Relaxed structures: Ti4InN3

The amount of O in Ti4InN3 was varied, by putting it in place of one N atom (site 1 of 2) in cells of 64 and 16 atoms. In each cell the atoms and the lattice relaxed.

Ti4InN3 (P63/mmc), relaxed in vdW-DF3-opt1 (Quantum ESPRESSO):
{"group": "P6_3/mmc", "cell": {"a": 3.011, "c": 23.752}, "sites": [["In", "2c", "1/3", "2/3", 0.25], ["N", "2a", 0, 0, 0], ["N", "4f", "1/3", "2/3", 0.603], ["Ti", "4e", 0, 0, 0.1494], ["Ti", "4f", "1/3", "2/3", 0.0522]]}

Ti4InN3 (P63/mmc), relaxed in LAK (VASP):
{"group": "P6_3/mmc", "cell": {"a": 3.057, "c": 24.213}, "sites": [["In", "2c", "1/3", "2/3", 0.25], ["N", "2a", 0, 0, 0], ["N", "4f", "1/3", "2/3", 0.602], ["Ti", "4e", 0, 0, 0.149], ["Ti", "4f", "1/3", "2/3", 0.052]]}

O substituting for N (site 1 of 2) in Ti4InN3 (P63/mmc), 4.17% O, relaxed in r2SCAN (our DFT code):
{"group": "P-3m1", "cell": {"a": 6.056, "c": 23.841}, "sites": [["In", "2d", "1/3", "2/3", 0.7497], ["In", "6i", 0.1664, 0.3328, 0.25], ["N", "1b", 0, 0, 0.5], ["N", "2d", "1/3", "2/3", 0.1033], ["N", "2d", "1/3", "2/3", 0.3975], ["N", "3e", 0, 0.5, 0], ["N", "3f", 0, 0.5, 0.5], ["N", "6i", 0.1665, 0.3329, 0.8977], ["N", "6i", 0.1667, 0.3333, 0.6026], ["O", "1a", 0, 0, 0], ["Ti", "2c", 0, 0, 0.1487], ["Ti", "2c", 0, 0, 0.3509], ["Ti", "2d", "1/3", "2/3", 0.5523], ["Ti", "2d", "1/3", "2/3", 0.948], ["Ti", "6i", 0.0002, 0.5001, 0.351], ["Ti", "6i", 0.0007, 0.5004, 0.8508], ["Ti", "6i", 0.1667, 0.3335, 0.4477], ["Ti", "6i", 0.171, 0.342, 0.0535]]}

O substituting for N (site 1 of 2) in Ti4InN3 (P63/mmc), 4.17% O, relaxed in PBEsol (our DFT code):
{"group": "P-3m1", "cell": {"a": 6.017, "c": 23.658}, "sites": [["In", "2d", "1/3", "2/3", 0.7497], ["In", "6i", 0.1664, 0.3328, 0.25], ["N", "1b", 0, 0, 0.5], ["N", "2d", "1/3", "2/3", 0.1035], ["N", "2d", "1/3", "2/3", 0.3972], ["N", "3e", 0, 0.5, 0], ["N", "3f", 0, 0.5, 0.5], ["N", "6i", 0.1665, 0.333, 0.8974], ["N", "6i", 0.1667, 0.3333, 0.6029], ["O", "1a", 0, 0, 0], ["Ti", "2c", 0, 0, 0.1486], ["Ti", "2c", 0, 0, 0.3512], ["Ti", "2d", "1/3", "2/3", 0.5522], ["Ti", "2d", "1/3", "2/3", 0.9481], ["Ti", "6i", 0.0003, 0.5001, 0.3512], ["Ti", "6i", 0.0008, 0.5004, 0.851], ["Ti", "6i", 0.1667, 0.3335, 0.4479], ["Ti", "6i", 0.1707, 0.3414, 0.0535]]}

O substituting for N (site 1 of 2) in Ti4InN3 (P63/mmc), 4.17% O, relaxed in vdW-DF3-opt1 (Quantum ESPRESSO):
{"group": "P-3m1", "cell": {"a": 6.035, "c": 23.686}, "sites": [["In", "2d", "1/3", "2/3", 0.7497], ["In", "6i", 0.1664, 0.3328, 0.25], ["N", "1b", 0, 0, 0.5], ["N", "2d", "1/3", "2/3", 0.1037], ["N", "2d", "1/3", "2/3", 0.397], ["N", "3e", 0, 0.5, 0], ["N", "3f", 0, 0.5, 0.5], ["N", "6i", 0.1665, 0.333, 0.8972], ["N", "6i", 0.1667, 0.3333, 0.603], ["O", "1a", 0, 0, 0], ["Ti", "2c", 0, 0, 0.1489], ["Ti", "2c", 0, 0, 0.3508], ["Ti", "2d", "1/3", "2/3", 0.5523], ["Ti", "2d", "1/3", "2/3", 0.9479], ["Ti", "6i", 0.0003, 0.5001, 0.3509], ["Ti", "6i", 0.0007, 0.5004, 0.8506], ["Ti", "6i", 0.1667, 0.3335, 0.4478], ["Ti", "6i", 0.1707, 0.3414, 0.0536]]}

O substituting for N (site 1 of 2) in Ti4InN3 (P63/mmc), 4.17% O, relaxed in HSE06 (VASP):
{"group": "P-3m1", "cell": {"a": 6.024, "c": 23.731}, "sites": [["In", "2d", "1/3", "2/3", 0.7497], ["In", "6i", 0.1664, 0.3328, 0.2499], ["N", "1b", 0, 0, 0.5], ["N", "2d", "1/3", "2/3", 0.1036], ["N", "2d", "1/3", "2/3", 0.3976], ["N", "3e", 0, 0.5, 0], ["N", "3f", 0, 0.5, 0.5], ["N", "6i", 0.1661, 0.3323, 0.8979], ["N", "6i", 0.1666, 0.3333, 0.6025], ["O", "1a", 0, 0, 0], ["Ti", "2c", 0, 0, 0.1487], ["Ti", "2c", 0, 0, 0.3511], ["Ti", "2d", "1/3", "2/3", 0.5524], ["Ti", "2d", "1/3", "2/3", 0.9477], ["Ti", "6i", 0.0002, 0.5001, 0.3512], ["Ti", "6i", 0.0005, 0.5002, 0.851], ["Ti", "6i", 0.1667, 0.3334, 0.4477], ["Ti", "6i", 0.1718, 0.3437, 0.0536]]}

O substituting for N (site 1 of 2) in Ti4InN3 (P63/mmc), 4.17% O, relaxed in LDA (CP2K):
{"group": "P-3m1", "cell": {"a": 5.97, "c": 23.445}, "sites": [["In", "2d", "1/3", "2/3", 0.7498], ["In", "6i", 0.1664, 0.3329, 0.25], ["N", "1b", 0, 0, 0.5], ["N", "2d", "1/3", "2/3", 0.1036], ["N", "2d", "1/3", "2/3", 0.397], ["N", "3e", 0, 0.5, 0], ["N", "3f", 0, 0.5, 0.5], ["N", "6i", 0.1665, 0.3331, 0.8972], ["N", "6i", 0.1667, 0.3334, 0.6031], ["O", "1a", 0, 0, 0], ["Ti", "2c", 0, 0, 0.1488], ["Ti", "2c", 0, 0, 0.3509], ["Ti", "2d", "1/3", "2/3", 0.5522], ["Ti", "2d", "1/3", "2/3", 0.9481], ["Ti", "6i", 0.0002, 0.5001, 0.3509], ["Ti", "6i", 0.0007, 0.5004, 0.8508], ["Ti", "6i", 0.1667, 0.3335, 0.4478], ["Ti", "6i", 0.1705, 0.341, 0.0533]]}

O substituting for N (site 1 of 2) in Ti4InN3 (P63/mmc), 16.7% O, relaxed in r2SCAN (our DFT code):
16
Lattice="3.027 0 0 -1.5135 2.6215 0 0 0 23.9383" pbc="T T T"
O 0 0 0
Ti 0 1.748 1.355
N 1.514 0.874 2.474
Ti 0 0 3.582
In 0 1.748 5.999
Ti 0 0 8.408
N 1.514 0.874 9.518
Ti 0 1.748 10.726
N 0 0 11.969
Ti 1.514 0.874 13.213
N 0 1.748 14.42
Ti 0 0 15.53
In 1.514 0.874 17.939
Ti 0 0 20.356
N 0 1.748 21.464
Ti 1.514 0.874 22.583

O substituting for N (site 1 of 2) in Ti4InN3 (P63/mmc), 16.7% O, relaxed in PBEsol (our DFT code):
16
Lattice="3.0071 0 0 -1.5036 2.6042 0 0 0 23.7538" pbc="T T T"
O 0 0 0
Ti 0 1.736 1.34
N 1.504 0.868 2.462
Ti 0 0 3.551
In 0 1.736 5.952
Ti 0 0 8.345
N 1.504 0.868 9.438
Ti 0 1.736 10.643
N 0 0 11.877
Ti 1.504 0.868 13.11
N 0 1.736 14.316
Ti 0 0 15.409
In 1.504 0.868 17.802
Ti 0 0 20.202
N 0 1.736 21.292
Ti 1.504 0.868 22.414

O substituting for N (site 1 of 2) in Ti4InN3 (P63/mmc), 16.7% O, relaxed in vdW-DF3-opt1 (Quantum ESPRESSO):
16
Lattice="3.0164 0 0 -1.5082 2.6123 0 0 0 23.7867" pbc="T T T"
O 0 0 0
Ti 0 1.742 1.344
N 1.508 0.871 2.47
Ti 0 0 3.565
In 0 1.742 5.96
Ti 0 0 8.349
N 1.508 0.871 9.447
Ti 0 1.742 10.656
N 0 0 11.893
Ti 1.508 0.871 13.131
N 0 1.742 14.339
Ti 0 0 15.438
In 1.508 0.871 17.826
Ti 0 0 20.222
N 0 1.742 21.317
Ti 1.508 0.871 22.443

O substituting for N (site 1 of 2) in Ti4InN3 (P63/mmc), 16.7% O, relaxed in LDA (Quantum ESPRESSO):
16
Lattice="2.9825 0 0 -1.4912 2.5829 0 0 0 23.5312" pbc="T T T"
O 0 0 0
Ti 0 1.722 1.322
N 1.491 0.861 2.442
Ti 0 0 3.523
In 0 1.722 5.894
Ti 0 0 8.258
N 1.491 0.861 9.343
Ti 0 1.722 10.541
N 0 0 11.766
Ti 1.491 0.861 12.99
N 0 1.722 14.189
Ti 0 0 15.273
In 1.491 0.861 17.637
Ti 0 0 20.008
N 0 1.722 21.089
Ti 1.491 0.861 22.21

O substituting for N (site 1 of 2) in Ti4InN3 (P63/mmc), 16.7% O, relaxed in HSE06 (VASP):
16
Lattice="3.0147 0 0 -1.5074 2.6109 0 0 0 23.7908" pbc="T T T"
O 0 0 0
Ti 0 1.741 1.35
N 1.507 0.87 2.467
Ti 0 0 3.558
In 0 1.741 5.97
Ti 0 0 8.368
N 1.507 0.87 9.467
Ti 0 1.741 10.657
N 0 0 11.895
Ti 1.507 0.87 13.133
N 0 1.741 14.324
Ti 0 0 15.423
In 1.507 0.87 17.821
Ti 0 0 20.233
N 0 1.741 21.324
Ti 1.507 0.87 22.441
